Relaxed structures from a DFT study of interstitial H in amorphous In-Ga-Zn oxide (In:Ga:Zn = 1:4:1)

They can include metastable forms and reference structures, such as a clean host or a free molecule. Learned potentials proposed many of the starting structures, and made any amorphous part.

A periodic cell (Ga48HIn12O102Zn12, charge +1), relaxed in r2SCAN:
175
Lattice="12.821 0 0 0 12.821 0 0 0 12.821" pbc="T T T"
O 6.052 4.964 0.155
Ga 4.462 1.292 0.315
O 10.892 1.548 0.252
O 11.834 11.3 0.253
O 6.283 1.862 0.53
O 0.254 7.768 0.508
O 10.397 8.862 0.503
In 3.64 11.192 0.462
Ga 12.721 1.559 0.637
O 8.761 3.771 0.565
O 1.422 4.862 0.598
O 10.667 6.119 0.789
In 4.528 6.342 0.751
O 2.778 7.422 0.787
Zn 7.62 7.395 0.949
Ga 6.915 3.561 0.961
O 3.563 2.848 1.205
O 7.645 9.35 1.203
O 1.67 10.365 1.195
Ga 7.399 0.536 1.393
O 0.698 0.179 1.54
O 3.777 0.133 1.638
Ga 11.54 7.683 1.566
Ga 9.519 5.032 1.748
Ga 1.468 8.605 1.781
Ga 9.339 9.683 1.785
O 5.881 7.512 1.885
Ga 0.076 11.203 1.856
Zn 10.068 2.175 1.992
O 12.809 2.884 2.013
O 4.49 10.175 2.136
Ga 0.571 4.659 2.231
Ga 6.108 9.336 2.277
O 8.29 6.21 2.449
O 12.404 9.229 2.445
O 8.313 1.683 2.48
Zn 2.319 0.847 2.568
O 6.554 12.348 2.649
O 9.449 11.257 2.719
O 6.627 3.821 2.769
O 4.248 5.494 2.81
O 12.472 6.216 2.768
O 10.383 3.924 2.88
Zn 3.529 3.629 3.015
Zn 6.262 5.702 3.038
O 10.042 8.473 3.123
O 11.047 0.999 3.151
O 1.82 8.029 3.544
Ga 12.518 1.953 3.597
O 1.737 4.363 3.594
Zn 5.205 0.558 3.719
O 12.199 11.409 3.657
Ga 7.827 11.526 3.722
Ga 7.558 2.626 3.866
O 6.96 9.878 3.868
Ga 3.829 10.421 3.865
O 3.686 1.865 3.968
Ga 11.347 9.622 4.031
O 2.048 10.904 4.147
O 1.177 1.02 4.159
In 3.385 6.83 4.17
Ga 10.537 12.378 4.179
In 8.752 7.136 4.289
Ga 12.215 6.687 4.512
O 4.373 8.717 4.486
Ga 10.377 4.154 4.737
O 6.588 6.639 4.68
O 10.482 6.061 4.768
O 4.583 11.825 4.792
O 8.796 12.6 4.848
O 6.471 1.588 4.861
O 12.054 3.09 4.996
O 8.653 3.494 5.044
Ga 0.75 12.191 5.015
O 12.235 8.386 5.149
In 1.308 9.308 5.262
Zn 1.111 4.27 5.405
In 6.246 8.754 5.538
O 10.485 10.464 5.493
Ga 2.908 1.517 5.618
O 11.692 0.206 5.693
O 2.693 5.805 5.871
O 8.285 8.356 5.85
O 0.074 5.94 6.174
O 5.117 4.317 6.338
Ga 6.177 5.806 6.301
O 1.933 0.128 6.4
Zn 5.777 2.464 6.421
O 2.338 3.121 6.427
O 0.367 10.903 6.357
Ga 11.54 1.922 6.518
Ga 4.91 12.007 6.59
O 10.505 4.278 6.668
O 2.446 8.367 6.717
In 8.348 0.409 6.836
O 4.403 1.061 6.778
O 7.81 5.324 6.893
O 6.712 12.031 6.923
O 9.794 1.874 7.024
Ga 8.791 3.529 7.035
O 5.374 7.301 7.021
O 5.142 9.968 6.955
Ga 11.386 11.495 6.987
In 9.779 9.056 7.056
Ga 3.483 4.509 7.168
Ga 11.314 5.777 7.268
Ga 1.551 6.809 7.254
O 7.32 2.422 7.647
Ga 4.095 8.518 7.556
O 12.729 2.551 7.728
O 10.05 7.015 7.811
O 9.706 11.941 7.803
Ga 1.288 12.343 8.009
O 11.318 9.944 8.188
Zn 1.83 2.502 8.311
O 12.312 12.662 8.273
O 2.549 5.688 8.372
Ga 8.566 6.013 8.402
O 0.384 7.769 8.435
O 8.306 9.644 8.449
In 6.418 10.761 8.621
O 3.715 3.315 8.722
O 4.493 11.841 8.684
Zn 4.31 1.018 8.793
O 11.998 5.238 8.877
Ga 0.115 9.524 8.922
O 1.535 10.722 8.876
O 8.824 4.233 8.983
O 2.256 0.746 9.191
Ga 12.222 3.484 9.253
O 3.807 8.781 9.326
Ga 7.289 3.013 9.461
Ga 9.271 11.258 9.504
O 7.654 6.892 9.704
O 7.599 12.061 9.724
Ga 11.57 0.509 9.806
O 5.698 1.816 9.902
O 1.135 3.495 9.913
Ga 2.144 5.023 10.044
Zn 12.427 6.782 9.95
Ga 8.057 8.661 10.039
In 3.255 10.803 10.045
O 11.133 2.275 10.08
O 6.17 4.38 10.207
H 9.78 4.582 10.155
O 6.404 9.421 10.306
Ga 4.566 3.305 10.405
O 10.342 12.284 10.627
O 8.112 2.093 10.826
Ga 4.884 8.559 10.839
O 9.367 9.761 10.789
O 12.556 9.85 10.818
O 1.255 6.382 10.889
O 10.961 7.471 10.949
O 0.097 0.233 11.038
O 10.262 4.682 11.049
Ga 1.888 0.958 11.069
In 6.865 0.401 11.247
Ga 6.666 5.829 11.269
O 3.397 4.553 11.368
O 3.538 1.954 11.531
O 5.252 6.995 11.629
Ga 10.949 9.222 11.584
In 9.805 2.73 11.702
O 2.215 11.913 11.651
O 3.905 9.795 11.758
Ga 0.358 11.362 11.755
Ga 9.969 6.29 11.905
O 8.175 6.588 12.161
O 5.13 12.549 12.226
O 1.149 2.203 12.312
Ga 2.495 3.438 12.648
Zn 10.228 12.417 12.588
Ga 1.434 6.562 12.664
O 8.336 12.72 12.812

A periodic cell (Ga48HIn12O102Zn12, charge +1), relaxed in HSE06:
175
Lattice="12.821 0 0 0 12.821 0 0 0 12.821" pbc="T T T"
O 8.333 12.739 0.001
O 6.04 4.985 0.172
Ga 4.461 1.289 0.311
O 10.891 1.564 0.251
O 11.848 11.317 0.251
O 6.271 1.882 0.549
O 0.267 7.751 0.52
O 10.412 8.875 0.495
In 3.64 11.188 0.455
Ga 12.719 1.568 0.642
O 8.751 3.78 0.565
O 1.417 4.85 0.6
O 10.652 6.131 0.796
In 4.537 6.369 0.765
O 2.781 7.41 0.778
Ga 6.908 3.578 0.967
Zn 7.627 7.392 0.951
O 3.554 2.844 1.202
O 7.66 9.346 1.212
O 1.68 10.363 1.209
Ga 7.39 0.56 1.394
O 3.748 0.126 1.599
O 0.687 0.191 1.551
Ga 11.545 7.687 1.56
Ga 9.512 5.034 1.75
Ga 1.468 8.605 1.781
Ga 9.353 9.676 1.785
Ga 0.086 11.21 1.848
O 5.886 7.524 1.885
Zn 10.07 2.173 2.006
O 12.789 2.884 2.02
O 4.505 10.188 2.134
Ga 0.567 4.653 2.232
Ga 6.117 9.344 2.273
O 12.408 9.227 2.433
O 8.306 1.702 2.481
O 8.297 6.219 2.455
Zn 2.32 0.845 2.569
O 9.456 11.242 2.723
O 6.566 12.37 2.657
O 6.633 3.84 2.773
O 4.244 5.517 2.824
O 12.476 6.208 2.775
O 10.368 3.929 2.884
Zn 3.525 3.634 3.007
Zn 6.259 5.717 3.048
O 10.057 8.469 3.117
O 11.043 0.989 3.158
O 1.841 8.041 3.539
Ga 12.513 1.942 3.6
O 1.73 4.341 3.588
O 12.208 11.401 3.652
Ga 7.833 11.522 3.707
Zn 5.222 0.563 3.758
Ga 7.558 2.647 3.866
O 6.949 9.889 3.866
Ga 3.844 10.421 3.866
O 3.676 1.852 3.972
Ga 11.361 9.621 4.023
O 1.169 1.012 4.162
In 3.385 6.844 4.178
O 2.069 10.9 4.169
Ga 10.543 12.365 4.183
In 8.765 7.139 4.285
Ga 12.207 6.686 4.511
O 4.383 8.716 4.488
Ga 10.372 4.151 4.74
O 6.61 6.637 4.692
O 10.48 6.06 4.768
O 4.594 11.819 4.804
O 6.473 1.619 4.866
O 8.8 12.574 4.851
O 12.036 3.078 4.995
O 8.65 3.505 5.048
Ga 0.757 12.186 5.016
O 12.26 8.388 5.126
In 1.319 9.31 5.259
Zn 1.126 4.283 5.402
In 6.255 8.75 5.53
O 10.499 10.454 5.49
Ga 2.906 1.516 5.625
O 11.687 0.197 5.694
O 8.295 8.377 5.819
O 2.689 5.812 5.865
O 0.069 5.946 6.173
Ga 6.179 5.81 6.309
O 0.372 10.9 6.349
O 1.926 0.134 6.406
Zn 5.781 2.469 6.442
O 2.337 3.122 6.431
O 5.114 4.329 6.357
Ga 11.533 1.916 6.509
Ga 4.919 12.009 6.597
O 10.496 4.281 6.667
O 2.451 8.368 6.712
In 8.367 0.396 6.824
O 4.399 1.058 6.78
O 7.798 5.319 6.915
O 9.786 1.872 7.004
Ga 8.786 3.53 7.038
O 5.375 7.312 7.007
O 5.168 9.971 6.952
Ga 11.391 11.486 6.982
O 6.709 12.068 6.961
In 9.768 9.06 7.05
Ga 3.478 4.509 7.171
Ga 11.31 5.774 7.266
Ga 1.553 6.814 7.254
Ga 4.104 8.53 7.545
O 7.325 2.429 7.661
O 12.709 2.534 7.732
O 10.041 7.015 7.79
O 9.709 11.935 7.806
Ga 1.282 12.347 8.011
O 11.321 9.93 8.162
Zn 1.819 2.502 8.314
O 12.308 12.65 8.274
O 2.539 5.683 8.365
Ga 8.573 6.008 8.408
O 0.395 7.771 8.443
O 8.297 9.65 8.429
In 6.419 10.772 8.625
O 3.705 3.324 8.727
O 4.486 11.825 8.684
Zn 4.308 1.004 8.799
O 11.976 5.232 8.876
Ga 0.109 9.523 8.914
O 1.526 10.722 8.873
O 8.825 4.234 8.99
O 2.252 0.744 9.191
Ga 12.208 3.48 9.248
O 3.811 8.784 9.315
Ga 7.29 3.016 9.468
Ga 9.269 11.261 9.506
O 7.669 6.893 9.707
Ga 11.568 0.511 9.801
O 7.597 12.038 9.752
O 5.695 1.817 9.903
O 1.118 3.501 9.902
Ga 2.144 5.012 10.037
Zn 12.438 6.768 9.951
Ga 8.05 8.664 10.01
In 3.242 10.79 10.032
O 11.126 2.272 10.085
O 6.171 4.371 10.231
H 9.775 4.577 10.166
O 6.4 9.413 10.279
Ga 4.562 3.298 10.402
O 10.346 12.281 10.623
O 8.109 2.091 10.832
Ga 4.884 8.563 10.829
O 9.373 9.743 10.756
O 12.54 9.848 10.808
O 1.26 6.363 10.896
O 0.1 0.229 11.02
O 10.965 7.45 10.957
Ga 1.889 0.944 11.072
O 10.251 4.67 11.056
In 6.873 0.4 11.25
Ga 6.656 5.829 11.282
O 3.386 4.529 11.359
O 3.535 1.939 11.532
O 5.25 7.006 11.631
Ga 10.941 9.202 11.566
O 2.203 11.895 11.637
In 9.796 2.728 11.704
O 3.92 9.816 11.74
Ga 0.343 11.363 11.735
Ga 9.963 6.278 11.91
O 8.171 6.573 12.164
O 5.156 12.558 12.235
O 1.148 2.192 12.31
Ga 2.49 3.428 12.646
Zn 10.229 12.433 12.582
Ga 1.438 6.547 12.667

A periodic cell (Ga48HIn12O102Zn12, net moment 1 μB), relaxed in r2SCAN:
175
Lattice="12.821 0 0 0 12.821 0 0 0 12.821" pbc="T T T"
O 6.135 5.063 0.1
O 10.864 1.538 0.204
Ga 4.462 1.309 0.318
O 11.845 11.339 0.275
O 6.286 1.888 0.508
O 8.785 3.865 0.453
O 0.285 7.788 0.522
O 10.425 8.908 0.521
In 3.618 11.215 0.469
Ga 12.677 1.568 0.641
O 1.44 4.884 0.59
O 10.708 6.158 0.799
In 4.54 6.359 0.764
O 2.796 7.446 0.828
Ga 6.952 3.596 0.872
Zn 7.636 7.468 1.011
O 3.603 2.893 1.176
O 1.682 10.388 1.243
O 7.642 9.425 1.252
Ga 7.394 0.543 1.374
O 0.67 0.206 1.579
Ga 11.556 7.72 1.566
O 3.77 0.163 1.655
Ga 9.539 5.062 1.702
Ga 1.484 8.622 1.805
Ga 9.354 9.734 1.784
Zn 10.078 2.195 1.926
O 5.87 7.549 1.902
Ga 0.071 11.218 1.87
O 12.767 2.906 2.008
O 4.481 10.21 2.142
Ga 0.563 4.671 2.212
Ga 6.097 9.377 2.313
O 8.321 1.708 2.425
O 8.308 6.255 2.395
O 12.411 9.244 2.472
Zn 2.288 0.841 2.583
O 6.558 12.36 2.642
O 6.687 3.867 2.686
O 9.454 11.294 2.743
O 4.254 5.498 2.815
O 12.491 6.229 2.775
O 10.326 3.929 2.866
Zn 3.509 3.63 3
Zn 6.266 5.709 3.035
O 11.027 1.042 3.146
O 10.028 8.508 3.129
Ga 12.505 1.978 3.604
O 1.723 4.334 3.574
O 1.838 8.043 3.561
Zn 5.165 0.554 3.675
O 12.164 11.422 3.674
Ga 7.823 11.55 3.734
Ga 7.56 2.647 3.813
O 6.96 9.905 3.903
Ga 3.809 10.423 3.873
O 3.644 1.864 3.955
Ga 11.32 9.637 4.06
O 1.149 1.027 4.18
In 3.402 6.845 4.189
O 2.034 10.911 4.164
Ga 10.524 12.433 4.178
In 8.757 7.146 4.273
O 4.417 8.719 4.445
Ga 12.195 6.674 4.517
Ga 10.347 4.141 4.735
O 10.462 6.047 4.739
O 6.619 6.605 4.688
O 6.417 1.633 4.767
O 4.583 11.823 4.788
O 8.786 12.62 4.869
O 12.046 3.105 5.012
O 8.626 3.485 5.038
Ga 0.706 12.199 5.033
O 12.211 8.375 5.147
In 1.277 9.306 5.261
Zn 1.094 4.253 5.388
In 6.257 8.744 5.547
O 10.446 10.425 5.541
Ga 2.884 1.506 5.614
O 11.68 0.219 5.704
O 2.695 5.758 5.846
O 8.286 8.33 5.861
O 0.069 5.927 6.159
Ga 6.202 5.786 6.329
O 0.331 10.877 6.347
O 1.919 0.111 6.4
Zn 5.792 2.442 6.384
O 2.305 3.1 6.427
O 5.124 4.3 6.353
Ga 11.555 1.951 6.593
O 2.493 8.319 6.62
Ga 4.918 11.996 6.588
O 4.401 1.048 6.746
O 10.478 4.269 6.664
In 8.358 0.375 6.884
O 7.812 5.271 6.937
O 6.715 12.002 6.939
O 9.785 1.852 6.982
O 5.354 7.287 6.992
O 5.141 9.956 6.952
Ga 11.349 11.459 6.979
Ga 8.778 3.486 7.052
In 9.756 8.98 7.117
Ga 3.477 4.458 7.162
Ga 1.583 6.776 7.201
Ga 11.335 5.718 7.304
Ga 4.086 8.514 7.544
O 7.305 2.346 7.639
O 12.663 2.628 7.843
O 10.047 6.942 7.87
O 9.692 11.903 7.854
Ga 1.274 12.369 8.017
O 11.293 9.912 8.211
O 12.293 12.628 8.238
Zn 1.723 2.533 8.335
O 0.467 7.832 8.349
O 2.555 5.654 8.354
Ga 8.598 5.887 8.481
O 8.269 9.558 8.51
In 6.411 10.718 8.638
O 3.678 3.255 8.715
O 4.495 11.841 8.677
Zn 4.281 1.029 8.752
O 12.134 5.259 8.86
Ga 0.113 9.551 8.915
O 1.529 10.743 8.859
O 8.821 4.112 9.014
O 2.241 0.752 9.185
O 3.741 8.813 9.294
Ga 7.289 2.971 9.468
Ga 12.141 3.55 9.55
Ga 9.26 11.124 9.531
O 7.494 6.798 9.604
Ga 11.505 0.428 9.764
O 7.606 11.982 9.769
O 5.699 1.76 9.89
O 10.981 2.146 9.909
Zn 12.634 6.828 9.855
O 1.14 3.481 10.003
Ga 2.177 5 10.047
In 3.232 10.848 10.041
Ga 7.969 8.535 10.146
O 6.109 4.327 10.171
O 6.332 9.363 10.316
Ga 4.543 3.234 10.395
O 10.375 12.125 10.639
Ga 4.773 8.555 10.825
O 9.377 9.598 10.778
O 12.556 9.855 10.814
O 8.084 2.102 10.893
O 1.415 6.445 10.879
O 0.067 0.251 10.991
O 11.241 7.393 11.002
Ga 1.859 0.968 11.063
Ga 6.477 5.871 11.132
In 6.867 0.375 11.249
O 11.344 4.281 11.34
O 3.419 4.503 11.364
O 3.531 1.916 11.524
O 5.002 6.929 11.534
In 9.857 2.824 11.567
Ga 10.97 9.13 11.578
Ga 0.31 11.389 11.735
O 2.178 11.93 11.659
Ga 10.585 5.869 11.764
H 8.647 6.658 11.803
O 3.846 9.817 11.752
O 7.804 7.161 11.971
O 5.13 12.544 12.26
O 1.165 2.164 12.362
Ga 2.481 3.439 12.641
Zn 10.212 12.437 12.572
Ga 1.474 6.593 12.665
O 8.308 12.653 12.815

A periodic cell (Ga48HIn12O102Zn12, net moment 1 μB), relaxed in HSE06:
175
Lattice="12.821 0 0 0 12.821 0 0 0 12.821" pbc="T T T"
O 8.306 12.678 0.002
O 6.107 5.071 0.114
O 10.865 1.551 0.209
Ga 4.461 1.304 0.314
O 11.859 11.353 0.272
O 6.274 1.908 0.528
O 8.771 3.878 0.456
O 0.3 7.773 0.531
O 10.44 8.92 0.512
In 3.622 11.211 0.461
Ga 12.676 1.575 0.645
O 1.439 4.873 0.595
O 10.704 6.166 0.804
In 4.548 6.386 0.775
O 2.798 7.435 0.822
Ga 6.942 3.613 0.882
Zn 7.638 7.47 1.013
O 3.584 2.878 1.179
O 7.657 9.422 1.265
O 1.692 10.387 1.253
Ga 7.383 0.566 1.374
O 0.659 0.217 1.589
O 3.744 0.152 1.618
Ga 11.563 7.722 1.555
Ga 9.535 5.067 1.701
Ga 1.484 8.623 1.803
Ga 9.37 9.726 1.787
Zn 10.078 2.193 1.943
O 5.873 7.563 1.903
Ga 0.08 11.224 1.862
O 12.755 2.905 2.016
O 4.494 10.221 2.142
Ga 0.563 4.664 2.215
Ga 6.106 9.387 2.309
O 8.312 1.726 2.427
O 8.316 6.266 2.402
O 12.414 9.241 2.459
Zn 2.292 0.842 2.581
O 6.689 3.885 2.693
O 9.462 11.28 2.748
O 6.57 12.38 2.651
O 4.251 5.521 2.826
O 12.5 6.22 2.783
O 10.316 3.936 2.867
Zn 3.508 3.634 2.994
Zn 6.263 5.725 3.045
O 10.041 8.506 3.127
O 11.023 1.033 3.156
Ga 12.502 1.966 3.607
O 1.72 4.316 3.571
O 1.857 8.055 3.555
Zn 5.184 0.559 3.716
O 12.173 11.414 3.669
Ga 7.831 11.546 3.72
Ga 7.56 2.667 3.814
O 6.948 9.916 3.902
Ga 3.825 10.424 3.875
O 3.638 1.85 3.96
Ga 11.335 9.634 4.053
O 1.143 1.019 4.182
In 3.399 6.857 4.192
O 2.055 10.908 4.183
Ga 10.53 12.42 4.183
In 8.77 7.149 4.271
Ga 12.191 6.675 4.515
O 4.42 8.719 4.454
Ga 10.344 4.141 4.734
O 10.462 6.048 4.737
O 6.638 6.608 4.699
O 6.42 1.664 4.774
O 4.594 11.817 4.803
O 8.79 12.594 4.873
O 12.034 3.095 5.009
O 8.627 3.492 5.04
Ga 0.712 12.195 5.035
O 12.24 8.377 5.124
In 1.291 9.309 5.258
Zn 1.103 4.261 5.386
In 6.264 8.741 5.54
O 10.462 10.416 5.538
Ga 2.882 1.506 5.62
O 11.678 0.211 5.706
O 2.693 5.772 5.842
O 8.295 8.352 5.833
O 0.065 5.933 6.158
Ga 6.201 5.791 6.333
O 0.338 10.875 6.338
O 1.91 0.12 6.405
Zn 5.794 2.448 6.404
O 2.305 3.102 6.43
O 5.119 4.312 6.37
Ga 11.549 1.948 6.583
O 2.493 8.326 6.625
Ga 4.928 11.999 6.598
O 10.472 4.272 6.658
O 4.397 1.047 6.75
In 8.375 0.366 6.874
O 7.801 5.268 6.948
O 9.779 1.851 6.966
O 5.358 7.297 6.982
O 5.167 9.959 6.951
Ga 11.354 11.45 6.974
O 6.713 12.037 6.978
Ga 8.776 3.486 7.052
In 9.746 8.985 7.111
Ga 3.471 4.46 7.164
Ga 1.583 6.782 7.201
Ga 11.33 5.716 7.3
Ga 4.096 8.526 7.532
O 7.312 2.349 7.648
O 12.646 2.608 7.848
O 10.038 6.942 7.847
O 9.693 11.898 7.855
Ga 1.268 12.37 8.018
O 11.296 9.898 8.186
O 12.289 12.612 8.24
Zn 1.711 2.532 8.337
O 2.543 5.648 8.348
O 0.476 7.83 8.36
Ga 8.601 5.884 8.48
O 8.265 9.566 8.494
In 6.413 10.728 8.643
O 3.668 3.267 8.722
O 4.487 11.826 8.677
Zn 4.277 1.016 8.76
O 12.11 5.253 8.859
Ga 0.107 9.547 8.908
O 1.521 10.742 8.857
O 8.817 4.112 9.007
O 2.235 0.75 9.185
O 3.747 8.815 9.283
Ga 7.291 2.974 9.471
Ga 12.127 3.546 9.548
Ga 9.257 11.126 9.532
O 7.509 6.794 9.609
Ga 11.505 0.427 9.759
O 7.602 11.96 9.798
O 5.696 1.763 9.89
O 10.979 2.14 9.923
Zn 12.646 6.808 9.858
O 1.124 3.487 9.992
Ga 2.179 4.986 10.04
In 3.22 10.833 10.028
Ga 7.965 8.536 10.114
O 6.111 4.321 10.191
O 6.33 9.351 10.288
Ga 4.541 3.228 10.392
O 10.377 12.121 10.634
Ga 4.774 8.556 10.814
O 9.38 9.579 10.752
O 12.541 9.854 10.803
O 8.086 2.103 10.893
O 1.421 6.423 10.886
O 0.071 0.243 10.976
O 11.254 7.38 11.007
Ga 1.861 0.952 11.065
Ga 6.462 5.87 11.144
In 6.876 0.378 11.252
O 11.32 4.278 11.338
O 3.41 4.48 11.357
O 3.529 1.902 11.524
O 4.994 6.937 11.536
In 9.851 2.824 11.572
Ga 10.964 9.111 11.562
O 2.17 11.911 11.643
O 3.868 9.838 11.734
Ga 0.298 11.386 11.718
Ga 10.573 5.868 11.768
H 8.616 6.647 11.803
O 7.779 7.139 11.977
O 5.159 12.554 12.27
O 1.162 2.154 12.356
Ga 2.477 3.428 12.64
Zn 10.214 12.454 12.564
Ga 1.479 6.577 12.668

A periodic cell (Ga48HIn12O102Zn12, charge -1), relaxed in r2SCAN:
175
Lattice="12.821 0 0 0 12.821 0 0 0 12.821" pbc="T T T"
O 8.308 12.673 0.001
O 6.21 5.11 0.132
O 10.874 1.54 0.213
Ga 4.464 1.31 0.317
O 11.853 11.359 0.273
O 6.287 1.9 0.527
O 0.28 7.774 0.512
O 10.443 8.928 0.54
In 3.621 11.21 0.468
O 8.825 3.774 0.551
O 1.431 4.868 0.589
Ga 12.677 1.559 0.662
O 10.635 6.175 0.733
In 4.566 6.379 0.719
O 2.79 7.427 0.838
Ga 6.965 3.608 0.882
Zn 7.657 7.492 0.885
O 3.592 2.885 1.183
O 1.684 10.377 1.246
O 7.654 9.461 1.262
Ga 7.391 0.546 1.388
Ga 11.542 7.696 1.533
O 0.674 0.198 1.596
O 3.765 0.161 1.649
Ga 9.534 5.085 1.715
Ga 1.47 8.611 1.803
Ga 9.36 9.743 1.799
Zn 10.05 2.228 1.92
O 5.886 7.565 1.872
Ga 0.071 11.207 1.869
O 12.794 2.898 2.025
O 4.493 10.217 2.145
Ga 0.558 4.672 2.211
Ga 6.113 9.378 2.3
O 8.301 6.3 2.369
O 8.328 1.664 2.477
O 12.411 9.232 2.467
Zn 2.292 0.844 2.589
O 6.706 3.875 2.701
O 6.547 12.363 2.656
O 4.27 5.502 2.794
O 12.451 6.223 2.753
O 9.45 11.308 2.759
O 10.355 3.958 2.871
Zn 3.514 3.645 2.995
Zn 6.29 5.745 2.979
O 11.018 1.059 3.138
O 10.02 8.526 3.149
Ga 12.499 1.973 3.617
O 1.732 4.384 3.575
O 1.823 8.018 3.558
Zn 5.164 0.559 3.698
O 12.152 11.421 3.673
Ga 7.816 11.555 3.748
Ga 7.556 2.646 3.825
O 6.945 9.912 3.91
Ga 3.815 10.433 3.872
O 3.637 1.872 3.963
Ga 11.319 9.639 4.07
O 1.149 1.026 4.186
In 3.399 6.827 4.17
O 2.034 10.914 4.155
Ga 10.513 12.45 4.171
In 8.74 7.168 4.271
Ga 12.182 6.682 4.505
O 4.384 8.723 4.454
Ga 10.354 4.152 4.736
O 10.447 6.064 4.736
O 6.603 6.622 4.663
O 6.404 1.645 4.783
O 4.572 11.83 4.811
O 8.783 12.614 4.892
O 12.063 3.11 5.018
O 8.645 3.465 5.039
Ga 0.701 12.201 5.038
O 12.224 8.377 5.141
In 1.288 9.303 5.25
Zn 1.099 4.263 5.391
In 6.234 8.745 5.543
Ga 2.889 1.51 5.63
O 10.443 10.41 5.56
O 11.681 0.226 5.697
O 2.692 5.769 5.852
O 8.262 8.336 5.877
O 0.063 5.937 6.151
O 5.122 4.302 6.349
Ga 6.198 5.79 6.301
O 0.332 10.874 6.338
O 1.922 0.11 6.407
Zn 5.794 2.447 6.409
O 2.311 3.109 6.437
Ga 11.564 1.959 6.611
O 2.465 8.332 6.649
Ga 4.914 11.993 6.618
O 10.492 4.268 6.653
O 4.401 1.054 6.767
In 8.359 0.374 6.915
O 7.82 5.287 6.88
O 6.718 11.989 6.94
O 9.792 1.852 6.996
Ga 8.785 3.491 7.049
O 5.316 7.274 6.957
O 5.132 9.95 6.964
Ga 11.348 11.45 6.979
Ga 3.481 4.477 7.167
Ga 1.561 6.784 7.218
In 9.722 8.987 7.157
Ga 11.333 5.719 7.311
Ga 4.076 8.506 7.55
O 7.308 2.345 7.652
O 12.669 2.632 7.866
O 10.046 6.942 7.855
O 9.701 11.904 7.865
Ga 1.277 12.38 8.031
O 11.302 9.912 8.214
O 12.293 12.639 8.225
Zn 1.726 2.553 8.35
O 2.555 5.669 8.359
Ga 8.558 5.925 8.449
O 0.454 7.817 8.39
O 8.293 9.57 8.584
In 6.437 10.696 8.646
O 3.696 3.291 8.731
O 4.499 11.849 8.681
Zn 4.294 1.043 8.781
O 8.816 4.135 8.95
O 12.156 5.265 8.853
Ga 0.113 9.542 8.928
O 1.52 10.752 8.879
O 2.252 0.766 9.187
O 3.734 8.804 9.301
Ga 7.31 3.013 9.484
O 7.427 6.857 9.496
Ga 9.246 11.119 9.55
Ga 12.149 3.582 9.611
O 7.604 12.026 9.75
Ga 11.501 0.444 9.751
O 5.708 1.796 9.907
O 10.992 2.163 9.923
Zn 12.585 6.819 9.906
O 1.159 3.494 10.02
In 3.247 10.831 10.041
Ga 2.188 5.019 10.054
O 6.158 4.362 10.23
Ga 7.944 8.501 10.348
O 6.307 9.405 10.327
Ga 4.578 3.29 10.41
O 10.371 12.152 10.632
Ga 4.782 8.536 10.833
O 9.359 9.665 10.847
O 12.547 9.829 10.828
O 8.112 2.135 10.903
O 1.403 6.454 10.882
O 0.08 0.235 10.958
O 11.131 7.375 10.98
Ga 1.867 0.958 11.066
Ga 6.612 5.967 11.144
In 6.883 0.403 11.248
H 8.992 5.388 11.232
O 11.382 4.316 11.353
O 3.417 4.513 11.385
O 3.533 1.927 11.528
O 4.969 6.88 11.484
In 9.887 2.862 11.586
Ga 10.941 9.111 11.58
Ga 10.4 5.86 11.704
Ga 0.303 11.38 11.721
O 2.181 11.921 11.658
O 3.836 9.8 11.761
O 7.742 7.331 11.873
O 5.142 12.555 12.258
O 1.161 2.143 12.367
Ga 2.475 3.425 12.636
Zn 10.212 12.45 12.56
Ga 1.473 6.576 12.668
